Relaxed crystal structures

UO2 (Pnma), relaxed in r2SCAN+U:
{"group": "Pnma", "cell": {"a": 6.02, "b": 3.582, "c": 7.086}, "sites": [["U", "4c", 0.2521, 0.25, 0.1068], ["O", "4c", 0.3587, 0.25, 0.429], ["O", "4c", 0.0158, 0.75, 0.3379]]}

U4O9 (Pm-3m), relaxed in r2SCAN+U:
{"group": "Pm-3m", "cell": {"a": 5.43}, "sites": [["U", "1a", 0, 0, 0], ["U", "3c", 0, 0.5, 0.5], ["O", "1b", 0.5, 0.5, 0.5], ["O", "8g", 0.2327, 0.2327, 0.2327]]}

U2O5 (Cmcm), relaxed in r2SCAN+U:
{"group": "Cmcm", "cell": {"a": 4.068, "b": 6.437, "c": 14.382}, "sites": [["U", "8f", 0, 0.16, 0.1065], ["O", "4c", 0, 0.1322, 0.25], ["O", "8f", 0, 0.1709, 0.5486], ["O", "8f", 0, 0.4835, 0.1306]]}

Pa2O5 (P63/mmc), no spin, relaxed in r2SCAN+U:
{"group": "P6_3/mmc", "cell": {"a": 3.867, "c": 14.689}, "sites": [["Pa", "4f", "1/3", "2/3", 0.1077], ["O", "2c", "1/3", "2/3", 0.25], ["O", "4e", 0, 0, 0.1335], ["O", "4f", "1/3", "2/3", 0.5497]]}

UO2 (Cmce), relaxed in r2SCAN+U:
{"group": "Cmce", "cell": {"a": 5.523, "b": 5.476, "c": 5.452}, "sites": [["U", "4a", 0, 0, 0], ["O", "8e", 0.25, 0.2274, 0.25]]}

UO2 (Cmce), relaxed in HSE06:
{"group": "Cmce", "cell": {"a": 5.486, "b": 5.452, "c": 5.433}, "sites": [["U", "4a", 0, 0, 0], ["O", "8e", 0.25, 0.2296, 0.25]]}

U2O5 (Cm), relaxed in r2SCAN+U:
{"group": "Cm", "cell": {"a": 11.228, "b": 11.389, "c": 8.024, "beta": 134.14}, "sites": [["U", "2a", 0, 0, 0], ["U", "2a", 0.0111, 0, 0.5628], ["U", "2a", 0.4937, 0, 0.5156], ["U", "2a", 0.5092, 0, 0.0586], ["U", "4b", 0.1734, 0.2005, 0.4546], ["U", "4b", 0.2452, 0.2397, 0.0152], ["O", "2a", 0.1125, 0, 0.3957], ["O", "2a", 0.4487, 0, 0.7161], ["O", "2a", 0.7536, 0, 0.7072], ["O", "2a", 0.7597, 0, 0.3633], ["O", "4b", 0.0309, 0.116, 0.8137], ["O", "4b", 0.1142, 0.324, 0.7193], ["O", "4b", 0.1136, 0.3352, 0.0471], ["O", "4b", 0.2599, 0.1234, 0.2851], ["O", "4b", 0.2624, 0.1175, 0.7998], ["O", "4b", 0.4386, 0.3365, 0.0679], ["O", "4b", 0.4523, 0.3307, 0.388], ["O", "4b", 0.4934, 0.1218, 0.2649]]}

UO3 (P63/mmc), no spin, relaxed in r2SCAN+U:
{"group": "P6_3/mmc", "cell": {"a": 4.005, "c": 6.271}, "sites": [["U", "2c", "1/3", "2/3", 0.25], ["O", "2b", 0, 0, 0.25], ["O", "4f", "1/3", "2/3", 0.5552]]}

UO3 (Pm-3n), relaxed in r2SCAN+U:
{"group": "Pm-3n", "cell": {"a": 4.31}, "sites": [["U", "2a", 0, 0, 0], ["O", "6c", 0.25, 0, 0.5]]}
